Relaxed point defects in K4PbI6 (R-3c)

Each is one defect in a periodic cell, named by the atoms that it adds and removes. Nearby atoms may have rearranged, and its site needn't be the most stable one. Unless it was free, the lattice is the bulk crystal's, which may come from another functional.

Ba in place of one K atom (BaI36K23Pb6, charge +1), relaxed in r2SCAN+rVV10:
66
Lattice="6.9434 -12.0264 0 -6.9434 -12.0264 0 0 0 -16.7235" pbc="T T T"
I -1.682 -18.008 -15.771
I 2.572 -16.455 -15.775
I -0.854 -13.529 -15.736
K -4.282 -15.388 -15.366
K -0.001 -7.982 -15.372
K 1.527 -20.049 -15.347
K 2.753 -12.701 -15.348
I 5.262 -10.003 -14.859
I -0.904 -2.456 -14.865
I -4.344 -11.675 -14.812
Pb 0.021 -16.068 -13.951
I 1.546 -10.077 -13.072
I -2.573 -8.551 -12.99
I 0.953 -5.588 -13.011
K -2.68 -19.4 -12.548
Ba -1.579 -12.022 -12.547
K 6.901 -12.021 -12.545
K -2.68 -4.645 -12.543
I 0.953 -18.456 -12.086
I -2.568 -15.494 -12.101
I 1.542 -13.967 -12.018
Pb 0.022 -7.976 -11.144
I -4.345 -12.377 -10.281
I -0.905 -21.591 -10.22
I 5.261 -14.042 -10.235
K 0.005 -16.066 -9.717
K 2.753 -11.345 -9.74
K -4.284 -8.658 -9.728
K 1.53 -3.997 -9.747
I -0.856 -10.519 -9.363
I 2.569 -7.595 -9.315
I -1.68 -6.038 -9.323
Pb 6.925 -12.015 -8.353
I 1.688 -18.035 -7.408
I -2.567 -16.481 -7.442
I 0.909 -13.582 -7.423
K 4.234 -15.353 -6.952
K -0.003 -8.027 -6.97
K -1.51 -20.027 -6.947
K -2.707 -12.731 -6.944
I 4.413 -11.586 -6.526
I -5.273 -10.037 -6.528
I 0.92 -2.432 -6.535
Pb 0.003 -16.03 -5.562
I -1.668 -10.022 -4.663
I 2.567 -8.477 -4.659
I -0.897 -5.575 -4.658
K 2.715 -19.347 -4.175
K -6.917 -12.024 -4.184
K 1.508 -12.025 -4.18
K 2.714 -4.706 -4.19
I -0.894 -18.476 -3.707
I 2.568 -15.571 -3.708
I -1.673 -14.033 -3.705
Pb 0.002 -8.021 -2.805
I 0.918 -21.62 -1.833
I -5.275 -14.014 -1.841
I 4.412 -12.462 -1.841
K 0.003 -16.024 -1.398
K -2.707 -11.322 -1.425
K 4.23 -8.694 -1.412
K -1.509 -4.024 -1.418
I 1.679 -6.013 -0.957
I 0.916 -10.461 -0.94
I -2.569 -7.573 -0.927
Pb 6.925 -12.036 -0.014

Ba in place of one K atom (BaI36K23Pb6, charge -1), relaxed in r2SCAN+rVV10:
66
Lattice="6.9434 -12.0264 0 -6.9434 -12.0264 0 0 0 -16.7235" pbc="T T T"
Pb -6.889 -12.088 -16.626
I -2.12 -18.54 -16.254
I -0.836 -13.401 -15.967
I 2.586 -16.427 -15.739
K -4.026 -15.552 -15.431
K -0.081 -7.924 -15.417
K 1.16 -19.741 -15.345
K 2.755 -12.904 -15.095
I -4.314 -11.827 -14.79
I -0.831 -2.524 -14.849
I 5.33 -10.2 -14.707
Pb -0.159 -15.813 -13.98
I 1.64 -9.958 -13.204
I -2.547 -8.759 -13.031
I 0.894 -5.596 -13.025
K -2.562 -19.144 -12.798
Ba -1.062 -12.415 -12.584
K 4.058 -16.5 -12.477
K -6.834 -12.14 -12.476
I 0.974 -18.348 -12.063
I -2.708 -15.481 -12.025
I 2.084 -13.589 -11.436
Pb -0.019 -8.04 -11.257
I -0.863 -21.615 -10.225
I -4.234 -12.303 -10.158
I 5.659 -14.195 -10.101
K 0.079 -15.892 -9.847
K -4.312 -8.634 -9.848
K 1.619 -4.044 -9.716
K 2.849 -11.001 -9.496
I -0.722 -10.561 -9.371
I 2.581 -7.484 -9.368
I -1.742 -6.114 -9.399
Pb -6.833 -11.994 -8.321
I 1.673 -17.972 -7.473
I -2.509 -16.432 -7.477
I 0.929 -13.547 -7.268
K -0.06 -8.054 -7.06
K -1.495 -19.983 -7.026
K 4.217 -15.323 -6.975
K -2.645 -12.735 -6.917
I -5.261 -9.933 -6.476
I 4.485 -11.602 -6.426
I 1.016 -2.395 -6.43
Pb 0.005 -16.047 -5.537
I 2.501 -8.43 -4.761
I -1.019 -5.601 -4.813
I -1.646 -10.132 -4.698
K 2.661 -19.354 -4.2
K 2.713 -4.715 -4.177
K 1.52 -12.086 -4.075
K -6.872 -12.012 -4.112
I -0.914 -18.561 -3.8
I 2.489 -15.653 -3.613
I -1.642 -14.116 -3.636
Pb -0.088 -8 -2.873
I 0.875 -21.626 -1.775
I -5.202 -13.979 -1.845
I 4.404 -12.567 -1.789
K 4.21 -9.008 -1.634
K -2.745 -11.303 -1.398
K -1.694 -4.023 -1.38
K -0.135 -16.244 -1.185
I 1.288 -5.841 -1.087
I 0.937 -10.35 -0.998
I -2.665 -7.616 -1.009

Ba in place of one K atom (BaI36K23Pb6, atomic moments summing to 0.4 μB), relaxed in r2SCAN+rVV10:
66
Lattice="6.9434 -12.0264 0 -6.9434 -12.0264 0 0 0 -16.7235" pbc="T T T"
Pb 0.022 -0.05 -16.68
I -1.943 -18.347 -16.03
I 2.619 -16.492 -15.8
I -0.742 -13.475 -15.765
K -4.153 -15.498 -15.397
K -0.079 -7.894 -15.409
K 1.346 -19.92 -15.348
K 2.788 -12.782 -15.224
I -0.861 -2.513 -14.87
I -4.297 -11.8 -14.796
I 5.315 -10.151 -14.749
Pb 0.042 -16.043 -13.969
I 1.565 -9.951 -13.199
I -2.585 -8.635 -13.002
I 0.922 -5.559 -13.001
K -2.648 -19.335 -12.68
K 4.089 -16.545 -12.49
K -6.879 -12.122 -12.501
Ba -1.388 -12.121 -12.542
I 0.937 -18.486 -12.075
I -2.569 -15.476 -12.101
I 1.75 -13.643 -11.707
Pb 0.012 -7.986 -11.206
I -0.883 -21.625 -10.23
I 5.438 -14.104 -10.154
I -4.267 -12.343 -10.202
K 0.062 -15.969 -9.803
K -4.294 -8.645 -9.768
K 1.585 -4 -9.751
K 2.85 -11.19 -9.65
I -0.754 -10.534 -9.377
I 2.588 -7.548 -9.366
I -1.706 -6.071 -9.356
Pb -6.895 -11.999 -8.329
I -2.527 -16.45 -7.468
I 1.681 -17.997 -7.446
I 0.934 -13.572 -7.333
K -1.51 -20.002 -6.989
K -0.019 -8.053 -7.023
K 4.231 -15.338 -6.945
K -2.653 -12.73 -6.925
I 4.463 -11.591 -6.485
I -5.264 -9.977 -6.513
I 0.974 -2.402 -6.482
Pb 0.008 -16.045 -5.544
I -1.662 -10.091 -4.686
I 2.535 -8.461 -4.701
I -0.966 -5.598 -4.748
K 2.677 -19.356 -4.19
K 2.705 -4.713 -4.202
K 1.52 -12.057 -4.118
K -6.881 -12 -4.143
I -0.906 -18.537 -3.761
I 2.525 -15.608 -3.643
I -1.642 -14.089 -3.645
Pb -0.05 -8.02 -2.853
I 0.891 -21.628 -1.785
I -5.231 -14 -1.839
I 4.42 -12.493 -1.797
K 4.195 -8.828 -1.467
K -2.677 -11.342 -1.379
K -1.58 -4.027 -1.429
K -0.081 -16.178 -1.274
I 1.457 -5.921 -1.059
I 0.926 -10.394 -0.959
I -2.629 -7.608 -0.996

One interstitial H atom (HI36K24Pb6, charge +1), relaxed in r2SCAN+rVV10:
67
Lattice="6.9434 -12.0264 0 -6.9434 -12.0264 0 0 0 -16.7235" pbc="T T T"
I -1.651 -18.041 -15.803
I -0.823 -13.625 -15.753
I 2.572 -16.561 -15.63
K 1.538 -20.088 -15.395
K -4.277 -15.366 -15.401
K 2.749 -12.707 -15.259
K -0.178 -8.042 -15.324
I -4.292 -11.589 -14.952
I -0.901 -2.457 -14.888
I 5.346 -10.027 -14.77
Pb -0.08 -15.98 -13.96
I 1.558 -10.077 -13.044
I 0.863 -5.598 -13.027
I -2.678 -8.398 -12.894
K 3.985 -7.331 -12.743
K -6.766 -12.134 -12.59
K -1.575 -11.996 -12.531
K -2.588 -4.622 -12.492
I -2.658 -15.575 -12.128
I 1.642 -14.121 -12.017
I 0.785 -18.523 -11.863
H -0.05 -20.028 -11.103
Pb -0.009 -8.025 -11.138
I -0.879 -21.575 -10.352
I 5.315 -13.971 -10.236
I -4.316 -12.451 -10.122
K 2.587 -11.442 -9.779
K -0.214 -15.877 -9.668
K 1.543 -4.037 -9.737
K -4.007 -8.723 -9.519
I 2.645 -7.615 -9.379
I -0.865 -10.455 -9.255
I -1.586 -5.983 -9.237
Pb -6.897 -12.069 -8.292
I 1.579 -18.006 -7.514
I -2.668 -16.46 -7.311
I 0.861 -13.555 -7.345
K 4.187 -15.356 -6.991
K 0.144 -8.001 -6.951
K -1.569 -19.998 -6.886
K -2.718 -12.685 -6.843
I 4.343 -11.514 -6.616
I -5.343 -9.994 -6.454
I 0.824 -2.398 -6.496
Pb -0.016 -16.032 -5.525
I -1.648 -9.983 -4.696
I -0.845 -5.556 -4.651
I 2.605 -8.477 -4.553
K 2.723 -19.327 -4.244
K 6.796 -12.005 -4.163
K 1.513 -12.005 -4.124
K -4.204 -16.741 -4.04
I 2.602 -15.597 -3.751
I -0.876 -18.476 -3.674
I -1.631 -14.044 -3.619
Pb -0.014 -8.013 -2.772
I 0.86 -21.621 -1.868
I -5.333 -14.019 -1.9
I 4.317 -12.464 -1.771
K -2.76 -11.314 -1.489
K 0.117 -16.08 -1.372
K -1.545 -4.028 -1.393
K 4.202 -8.72 -1.315
I -2.641 -7.547 -0.999
I 0.815 -10.472 -0.894
I 1.614 -6.042 -0.847
Pb 0.001 -24.049 -0.011

One interstitial H atom (HI36K24Pb6, charge -1), loosely relaxed in r2SCAN+rVV10:
67
Lattice="6.9434 -12.0264 0 -6.9434 -12.0264 0 0 0 -16.7235" pbc="T T T"
I -1.673 -18.058 -15.79
I 2.564 -16.461 -15.818
I -0.964 -13.604 -15.793
K 1.514 -20.064 -15.328
K -4.273 -15.342 -15.296
K 2.691 -12.728 -15.349
K 0.047 -8.063 -15.319
I 5.22 -10.014 -14.969
I -4.429 -11.566 -14.899
I -0.922 -2.434 -14.894
Pb -0.001 -16.045 -13.94
I 1.71 -10.039 -12.978
I -2.551 -8.483 -13.031
I 0.887 -5.59 -13.025
K -1.483 -12.007 -12.574
K -2.647 -19.402 -12.476
K 4.248 -16.659 -12.514
K 6.76 -11.959 -12.537
I 0.994 -18.436 -12.11
I -2.554 -15.705 -12.086
I 1.616 -14.009 -12.104
Pb -0.013 -8.028 -11.151
I -4.371 -12.42 -10.631
I 5.303 -14.105 -10.287
I -0.929 -21.535 -10.231
K -0.007 -16.032 -9.774
K 1.448 -3.945 -9.803
K 2.943 -11.372 -9.717
K -4.332 -8.751 -9.739
I -0.871 -10.487 -9.313
I 2.498 -7.485 -9.274
I -1.734 -6.101 -9.328
Pb -6.301 -12.132 -8.13
I 1.716 -17.883 -7.46
I 0.986 -13.611 -7.468
I -2.587 -16.379 -7.445
H -4.582 -12.366 -7.352
K 4.144 -15.254 -7.08
K -1.714 -20.082 -7.025
K -2.291 -12.73 -6.952
K -0.073 -8.003 -6.968
I 4.378 -11.61 -6.457
I 0.559 -2.827 -6.48
I 1.293 -21.605 -6.317
Pb 0 -16.033 -5.584
I -1.724 -10.03 -4.645
I 2.495 -8.394 -4.649
I -1.073 -5.706 -4.533
K 0.036 -0.063 -4.262
K 1.633 -11.998 -4.232
K 2.653 -4.661 -4.22
K 2.66 -19.313 -4.125
I -0.966 -18.438 -3.735
I 2.529 -15.593 -3.69
I -1.644 -14.009 -3.683
Pb -0.049 -8.061 -2.755
I 0.872 -21.612 -1.875
I -5.281 -14.052 -1.851
I 4.394 -12.491 -1.888
K 4.227 -8.7 -1.464
K -0.035 -16.038 -1.387
K -2.731 -11.365 -1.396
K -1.558 -4.02 -1.392
I 0.933 -10.518 -0.923
I -2.584 -7.646 -0.855
I 1.632 -6.019 -0.937
Pb 6.934 -12.022 -0.028
